Relaxed structures: P-6m2 WC(10-10) on I4/mcm Mo2B(211)

8 cells of WC(10-10) on 2 of Mo2B(211), with [1-213] along [11-3]; the film is strained by +1.0% and −0.3% in the plane and −0.2% along its normal. The learned potential PET-MAD placed the film on the substrate, for up to three pairs of terminations. DFT then relaxed up to 6 Å on each side of the interface, with the rest of the substrate held and the rest of the film rigid, and the same atoms of each slab alone.

The interface (24 B, 40 C, 48 Mo and 40 W atoms), relaxed in r2SCAN+rVV10:
152
Lattice="3.7016 7.242 0 -5.4545 7.242 0 0 0 38.4" pbc="T T F"
B 0.954 3.382 7.277
B 0.078 10.623 7.277
Mo -1.217 6.933 7.462
Mo 3.361 6.933 7.462
Mo -1.343 3.886 7.55
Mo -2.219 11.128 7.55
Mo -3.327 8.633 7.697
Mo 1.251 8.633 7.697
B -0.086 2.003 7.781
B -0.962 9.245 7.781
Mo -3.577 5.62 7.887
Mo 1.001 5.62 7.887
B -2.508 7.12 9.34
B 2.07 7.12 9.34
Mo 0.91 3.437 9.517
Mo 0.033 10.679 9.517
Mo -1.277 5.149 9.744
Mo -4.753 7.688 9.689
Mo -0.175 7.688 9.689
Mo -2.154 12.391 9.744
Mo -1.42 2.196 10.065
Mo -2.297 9.438 10.065
B -3.527 5.734 10.215
B 1.051 5.734 10.215
B -0.363 3.786 11.471
B -1.24 11.028 11.471
Mo -2.435 7.222 11.629
Mo 2.143 7.222 11.629
Mo -2.599 4.218 11.932
Mo 1.979 4.218 11.932
Mo 0.796 1.82 11.965
Mo -0.081 9.062 11.965
Mo -0.179 6.054 12.317
Mo -1.056 13.296 12.317
B -1.493 2.159 12.493
B -2.37 9.401 12.493
B -3.604 7.692 13.59
B 0.974 7.692 13.59
Mo -0.34 3.797 13.766
Mo -1.217 11.039 13.766
Mo -0.415 0.774 14.116
Mo -1.302 8.019 14.104
Mo -2.55 5.633 14.199
Mo 2.033 5.641 14.187
Mo -3.516 9.889 14.493
Mo 1.058 9.882 14.501
B -0.226 6.022 14.681
B -1.118 13.244 14.711
B -1.548 4.185 15.896
B -2.426 11.445 15.88
Mo -3.67 7.646 15.957
Mo 0.902 7.658 15.976
Mo -0.397 2.199 16.267
Mo -1.248 9.455 16.297
Mo 0.75 4.645 16.377
Mo -0.09 11.886 16.388
Mo -1.428 6.423 16.679
Mo 3.137 6.429 16.725
B -3.46 9.985 16.741
B 1.176 10.01 16.802
B -0.404 7.941 17.929
B -4.935 7.982 17.89
Mo -2.421 11.426 18.235
Mo -1.529 4.363 18.481
Mo -2.615 8.644 18.53
Mo 0.863 6.102 18.616
Mo -3.721 6.18 18.592
Mo 2.013 8.58 18.591
Mo 0.645 2.828 18.684
Mo -0.126 10.036 18.716
B 3.229 6.541 19.025
B -1.361 6.739 18.962
C -2.276 7.357 20.24
C -3.218 10.225 20.221
C -0.516 2.021 20.362
C 0.464 8.46 20.384
C -1.37 13.776 20.381
C -1.453 4.728 20.508
C -0.506 11.098 20.463
C 1.279 5.654 20.57
W -4.128 8.371 21.145
W 0.375 3.855 21.207
W -3.266 5.625 21.23
W -0.498 6.548 21.201
W 2.252 7.471 21.186
W -1.393 9.276 21.154
W 1.352 10.199 21.23
W -2.324 11.982 21.199
C 0.859 2.476 22.834
C -3.707 7.022 22.845
C -0.948 7.923 22.844
C -1.86 10.635 22.846
C -2.803 4.287 22.906
C -0.063 5.21 22.909
C 2.704 6.107 22.882
C 1.808 8.82 22.864
W -0.072 0.676 23.691
W -0.971 3.39 23.71
W 1.779 4.295 23.704
W -1.878 6.112 23.711
W 0.873 7.015 23.704
W -2.784 8.822 23.684
W -0.027 9.724 23.706
W -0.929 12.443 23.704
C -0.525 2.033 25.376
C -1.426 4.749 25.376
C 1.326 5.654 25.376
C -2.327 7.465 25.376
C 0.425 8.37 25.376
C -3.228 10.181 25.376
C -0.476 11.086 25.376
C -1.377 13.802 25.376
W 0.398 3.845 26.213
W -3.255 5.655 26.213
W -0.503 6.561 26.213
W 2.249 7.466 26.213
W -4.156 8.371 26.213
W -1.404 9.277 26.213
W 1.348 10.182 26.213
W -2.305 11.992 26.213
C 0.847 2.486 27.881
C -2.805 4.296 27.881
C -0.054 5.201 27.881
C 2.698 6.107 27.881
C -3.706 7.012 27.881
C -0.955 7.917 27.881
C 1.797 8.822 27.881
C -1.855 10.633 27.881
W -0.078 0.677 28.735
W -0.978 3.393 28.735
W 1.773 4.298 28.735
W -1.879 6.108 28.735
W 0.872 7.014 28.735
W -2.78 8.824 28.735
W -0.029 9.729 28.735
W -0.929 12.445 28.735
C -0.531 2.032 30.439
C -1.432 4.748 30.439
C 1.32 5.653 30.439
C -2.333 7.463 30.439
C 0.419 8.369 30.439
C -3.234 10.179 30.439
C -0.482 11.084 30.439
C -1.383 13.8 30.439
W 0.395 3.843 31.161
W -3.258 5.653 31.161
W -0.506 6.559 31.161
W 2.246 7.464 31.161
W -4.159 8.369 31.161
W -1.407 9.274 31.161
W 1.345 10.18 31.161
W -2.308 11.99 31.161

The strained slab of P-6m2 WC(10-10) alone (40 C and 40 W atoms), relaxed in r2SCAN+rVV10:
80
Lattice="3.7016 7.242 0 -5.4545 7.242 0 0 0 24" pbc="T T F"
C -0.535 2.058 6.712
C -1.436 4.774 6.712
C 1.315 5.679 6.712
C -2.337 7.49 6.712
C 0.415 8.395 6.712
C -3.238 10.206 6.712
C -0.486 11.111 6.712
C -1.387 13.827 6.712
W 0.39 3.869 7.302
W -3.263 5.68 7.302
W -0.511 6.585 7.302
W 2.241 7.49 7.302
W -4.163 8.395 7.302
W -1.412 9.3 7.302
W 1.34 10.206 7.302
W -2.313 12.016 7.302
C 0.841 2.511 9.014
C -2.812 4.321 9.014
C -0.06 5.227 9.014
C 2.691 6.132 9.014
C -3.713 7.037 9.014
C -0.961 7.942 9.014
C 1.79 8.848 9.014
C -1.862 10.658 9.014
W -0.085 0.701 9.835
W -0.986 3.416 9.835
W 1.766 4.322 9.835
W -1.887 6.132 9.835
W 0.865 7.037 9.835
W -2.787 8.848 9.835
W -0.036 9.753 9.835
W -0.937 12.469 9.835
C -0.534 2.058 11.51
C -1.435 4.774 11.51
C 1.317 5.679 11.51
C -2.336 7.489 11.51
C 0.416 8.395 11.51
C -3.237 10.205 11.51
C -0.485 11.111 11.51
C -1.386 13.826 11.51
W 0.388 3.87 12.347
W -3.264 5.68 12.347
W -0.512 6.585 12.347
W 2.239 7.491 12.347
W -4.165 8.396 12.347
W -1.413 9.301 12.347
W 1.338 10.206 12.347
W -2.314 12.017 12.347
C 0.838 2.51 14.016
C -2.814 4.321 14.016
C -0.063 5.226 14.016
C 2.689 6.131 14.016
C -3.715 7.036 14.016
C -0.964 7.942 14.016
C 1.788 8.847 14.016
C -1.865 10.657 14.016
W -0.087 0.702 14.87
W -0.988 3.417 14.87
W 1.764 4.323 14.87
W -1.888 6.133 14.87
W 0.863 7.038 14.87
W -2.789 8.849 14.87
W -0.038 9.754 14.87
W -0.939 12.47 14.87
C -0.54 2.057 16.574
C -1.441 4.772 16.574
C 1.311 5.678 16.574
C -2.342 7.488 16.574
C 0.41 8.393 16.574
C -3.243 10.204 16.574
C -0.491 11.109 16.574
C -1.392 13.825 16.574
W 0.386 3.868 17.295
W -3.267 5.678 17.295
W -0.515 6.583 17.295
W 2.236 7.489 17.295
W -4.168 8.394 17.295
W -1.416 9.299 17.295
W 1.335 10.204 17.295
W -2.317 12.015 17.295
